Relaxed structures: Fm-3m BaSe(100) on Fm-3m CaSe(100)

4 cells of BaSe(100) on 5 of CaSe(100), with [01-1] along [01-3]; the film is strained by +0.1% and +0.1% in the plane and +0.2% along its normal. The learned potential PET-MAD placed the film on the substrate, for up to three pairs of terminations. DFT then relaxed up to 6 Å on each side of the interface, with the rest of the substrate held and the rest of the film rigid, and the same atoms of each slab alone.

The interface (24 Ba, 35 Ca and 59 Se atoms), relaxed in r2SCAN+rVV10:
118
Lattice="4.1864 8.3727 0 -8.3727 4.1864 0 0 0 51.2" pbc="T T F"
Se -2.093 2.092 6.837
Se -6.279 6.279 6.837
Se -2.093 6.279 6.837
Se 2.094 6.279 6.837
Se -2.093 10.465 6.837
Ca -8.372 4.185 6.949
Ca -4.186 4.185 6.949
Ca 0.001 4.185 6.949
Ca -4.186 8.372 6.949
Ca 0.001 8.372 6.949
Ca -2.093 2.093 9.802
Se -4.188 4.186 9.843
Se -0.002 4.186 9.843
Ca -6.279 6.279 9.802
Ca -2.093 6.279 9.802
Ca 2.094 6.279 9.802
Se -4.188 8.372 9.843
Se -0.002 8.372 9.843
Se 4.185 8.372 9.843
Ca -2.093 10.466 9.802
Ca 0 0 12.781
Se -2.093 2.093 12.781
Ca -4.186 4.186 12.781
Ca 0 4.186 12.781
Se -6.279 6.279 12.781
Se -2.093 6.28 12.781
Se 2.093 6.279 12.781
Ca -4.186 8.373 12.781
Ca 0 8.373 12.781
Se -2.093 10.466 12.781
Se 0 0 15.741
Ca -2.093 2.093 15.741
Se -4.186 4.186 15.741
Se 0 4.186 15.741
Ca -6.279 6.279 15.741
Ca -2.093 6.28 15.741
Ca 2.093 6.279 15.741
Se -4.186 8.373 15.741
Se 0 8.373 15.741
Ca -2.093 10.466 15.741
Ca 0 0 18.701
Se -2.093 2.093 18.701
Ca -4.186 4.186 18.701
Ca 0 4.186 18.701
Se -6.279 6.279 18.701
Se -2.093 6.28 18.701
Se 2.093 6.279 18.701
Ca -4.186 8.373 18.701
Ca 0 8.373 18.701
Se -2.093 10.466 18.701
Se -4.186 4.188 21.552
Ca -2.04 2.09 21.666
Se -0.009 4.227 21.673
Ca -6.333 6.285 21.665
Ca -2.086 6.332 21.667
Ca 2.094 6.278 21.662
Se -4.224 8.362 21.671
Se 0.043 8.381 21.672
Ca -2.094 10.412 21.665
Se -4.176 12.518 21.67
Ca -4.188 4.189 24.292
Se -2 2.186 24.619
Se -6.378 6.192 24.62
Se -2.179 6.374 24.624
Ca -4.334 8.257 24.642
Ca 0.162 8.487 24.648
Se -1.999 10.369 24.616
Ca -4.07 12.403 24.635
Ca -0.113 4.339 24.654
Se 2.099 6.276 24.674
Ba 0.039 2.067 27.904
Se -0.929 5.098 27.903
Se -5.102 7.385 27.911
Ba -2.071 8.343 27.902
Se 0.965 9.301 27.905
Se -3.2 11.591 27.914
Ba -4.152 4.15 27.96
Ba 2.121 6.254 28
Se -4.154 4.155 31.145
Se 0.03 2.064 31.177
Ba -1.002 5.199 31.183
Se 2.123 6.249 31.248
Ba -5.199 7.309 31.186
Se -2.063 8.342 31.177
Ba 1.073 9.374 31.183
Ba -3.123 11.486 31.186
Ba 0.031 2.062 34.494
Ba -4.155 4.155 34.494
Se -1.016 5.202 34.494
Ba 2.124 6.248 34.494
Se -5.202 7.295 34.494
Ba -2.062 8.341 34.494
Se 1.077 9.388 34.494
Se -3.109 11.481 34.494
Se 0.031 2.062 37.806
Se -4.155 4.155 37.806
Ba -1.016 5.202 37.806
Se 2.124 6.248 37.806
Ba -5.202 7.295 37.806
Se -2.062 8.341 37.806
Ba 1.077 9.388 37.806
Ba -3.109 11.481 37.806
Ba 0.034 2.064 41.124
Ba -4.152 4.158 41.124
Se -1.015 5.204 41.118
Ba 2.127 6.251 41.124
Se -5.201 7.298 41.118
Ba -2.059 8.344 41.124
Se 1.079 9.391 41.118
Se -3.108 11.484 41.118
Se 0.032 2.062 44.374
Se -4.154 4.155 44.374
Ba -1.014 5.201 44.35
Se 2.126 6.248 44.374
Ba -5.2 7.294 44.35
Se -2.061 8.341 44.374
Ba 1.079 9.387 44.35
Ba -3.107 11.481 44.35

The strained slab of Fm-3m BaSe(100) alone (24 Ba and 24 Se atoms), relaxed in r2SCAN+rVV10:
48
Lattice="4.1864 8.3727 0 -8.3727 4.1864 0 0 0 30.24" pbc="T T F"
Ba 0.035 2.055 6.917
Ba -4.154 4.149 6.92
Se -1.012 5.196 6.893
Ba 2.127 6.241 6.919
Se -5.199 7.29 6.894
Ba -2.057 8.334 6.918
Se 1.081 9.383 6.895
Se -3.106 11.477 6.894
Ba -1.012 5.2 10.148
Ba -5.198 7.294 10.146
Ba 1.079 9.387 10.147
Ba -3.109 11.481 10.147
Se 0.032 2.062 10.151
Se -4.155 4.156 10.154
Se 2.123 6.247 10.153
Se -2.06 8.341 10.153
Ba 0.032 2.06 13.468
Ba -4.154 4.153 13.468
Se -1.014 5.2 13.468
Ba 2.126 6.246 13.468
Se -5.201 7.293 13.468
Ba -2.061 8.339 13.468
Se 1.079 9.386 13.468
Se -3.107 11.479 13.468
Se 0.032 2.06 16.779
Se -4.154 4.153 16.779
Ba -1.014 5.2 16.779
Se 2.126 6.246 16.779
Ba -5.201 7.293 16.779
Se -2.061 8.339 16.779
Ba 1.079 9.386 16.779
Ba -3.107 11.479 16.779
Ba 0.035 2.062 20.097
Ba -4.151 4.155 20.097
Se -1.013 5.202 20.092
Ba 2.128 6.249 20.097
Se -5.2 7.295 20.092
Ba -2.058 8.342 20.097
Se 1.08 9.389 20.092
Se -3.106 11.482 20.092
Se 0.034 2.059 23.347
Se -4.152 4.153 23.347
Ba -1.013 5.199 23.324
Se 2.127 6.246 23.347
Ba -5.199 7.292 23.324
Se -2.059 8.339 23.347
Ba 1.08 9.385 23.324
Ba -3.106 11.478 23.324
